Relaxed crystal structures

InAl3N4 (Pmn21), relaxed in HSE06:
{"group": "Pmn2_1", "cell": {"a": 6.409, "b": 5.539, "c": 5.167}, "sites": [["In", "2a", 0, 0.8365, 0], ["Al", "2a", 0, 0.1792, 0.503], ["Al", "4b", 0.2507, 0.3376, 0.0027], ["N", "2a", 0, 0.842, 0.421], ["N", "2a", 0, 0.2022, 0.8696], ["N", "4b", 0.229, 0.3471, 0.3681]]}

InAl3N4 (Pmn21), relaxed in HSEsol:
{"group": "Pmn2_1", "cell": {"a": 6.378, "b": 5.513, "c": 5.142}, "sites": [["In", "2a", 0, 0.8364, 0], ["Al", "2a", 0, 0.1788, 0.5027], ["Al", "4b", 0.2507, 0.3374, 0.0024], ["N", "2a", 0, 0.8418, 0.42], ["N", "2a", 0, 0.2014, 0.8696], ["N", "4b", 0.2295, 0.3468, 0.3681]]}

InAl4N5 (P21), relaxed in HSE06:
{"group": "P2_1", "cell": {"a": 5.508, "b": 5.123, "c": 8.429, "beta": 109.17}, "sites": [["In", "2a", 0.7362, 0, 0.8007], ["Al", "2a", 0.925, 0.0035, 0.2079], ["Al", "2a", 0.1334, 0.0001, 0.5941], ["Al", "2a", 0.337, 0.0041, -0.0014], ["Al", "2a", 0.5337, 0.0033, 0.3986], ["N", "2a", 0.7415, 0.4235, 0.8029], ["N", "2a", 0.8974, 0.3726, 0.2029], ["N", "2a", 0.1374, 0.3753, 0.5964], ["N", "2a", 0.3356, 0.3709, 0.9785], ["N", "2a", 0.5562, 0.3707, 0.4211]]}

InAl4N5 (Cmc21), relaxed in HSE06:
{"group": "Cmc2_1", "cell": {"a": 16.015, "b": 5.501, "c": 5.098}, "sites": [["In", "4a", 0, 0.3205, 0], ["Al", "8b", 0.1062, 0.8363, 0.0058], ["Al", "8b", 0.2038, 0.3335, 0.0024], ["N", "4a", 0, 0.2954, 0.4234], ["N", "8b", 0.1128, 0.8452, 0.3751], ["N", "8b", 0.2001, 0.3391, 0.3794]]}

InAl3N4 (P63mc), relaxed in HSE06:
{"group": "P6_3mc", "cell": {"a": 6.408, "c": 5.172}, "sites": [["In", "2b", "1/3", "2/3", 0], ["Al", "6c", 0.8376, 0.1624, 0.0011], ["N", "2b", "1/3", "2/3", 0.4193], ["N", "6c", 0.8462, 0.1538, 0.367]]}

InAl4N5 (Cmc21), relaxed in HSE06:
{"group": "Cmc2_1", "cell": {"a": 3.177, "b": 27.809, "c": 5.107}, "sites": [["In", "4a", 0, 0.0353, 0], ["Al", "4a", 0, 0.2348, 0.0013], ["Al", "4a", 0, 0.4258, 0.0073], ["Al", "4a", 0, 0.6397, 0.0021], ["Al", "4a", 0, 0.8303, 0.0019], ["N", "4a", 0, 0.0406, 0.4177], ["N", "4a", 0, 0.2341, 0.3797], ["N", "4a", 0, 0.4225, 0.3699], ["N", "4a", 0, 0.6383, 0.3784], ["N", "4a", 0, 0.8293, 0.3796]]}

InAl4N5 (Cc), relaxed in HSE06:
{"group": "Cc", "cell": {"a": 10.733, "b": 5.508, "c": 8.183, "beta": 111.6}, "sites": [["In", "4a", 0, 0.1671, 0], ["Al", "4a", 0.2006, 0.172, 0.4007], ["Al", "4a", 0.3961, 0.1608, 0.7999], ["Al", "4a", 0.6059, 0.1621, 0.2003], ["Al", "4a", 0.8011, 0.174, 0.5944], ["N", "4a", 0.1642, 0.1622, 0.9133], ["N", "4a", 0.3358, 0.1593, 0.3053], ["N", "4a", 0.5549, 0.1513, 0.7459], ["N", "4a", 0.7569, 0.1592, 0.1223], ["N", "4a", 0.9519, 0.2007, 0.5277]]}

InAl4N5 (Pna21), relaxed in HSE06:
{"group": "Pna2_1", "cell": {"a": 5.51, "b": 15.921, "c": 5.123}, "sites": [["In", "4a", 0.165, 0.1, 0], ["Al", "4a", 0.1655, 0.3005, 0.002], ["Al", "4a", 0.1619, 0.5014, 0.0045], ["Al", "4a", 0.1641, 0.7028, 0.0039], ["Al", "4a", 0.1778, 0.8961, 0.0044], ["N", "4a", 0.1617, 0.1017, 0.4242], ["N", "4a", 0.1636, 0.2981, 0.3757], ["N", "4a", 0.1545, 0.4892, 0.3707], ["N", "4a", 0.1504, 0.7106, 0.3735], ["N", "4a", 0.2029, 0.9016, 0.3728]]}
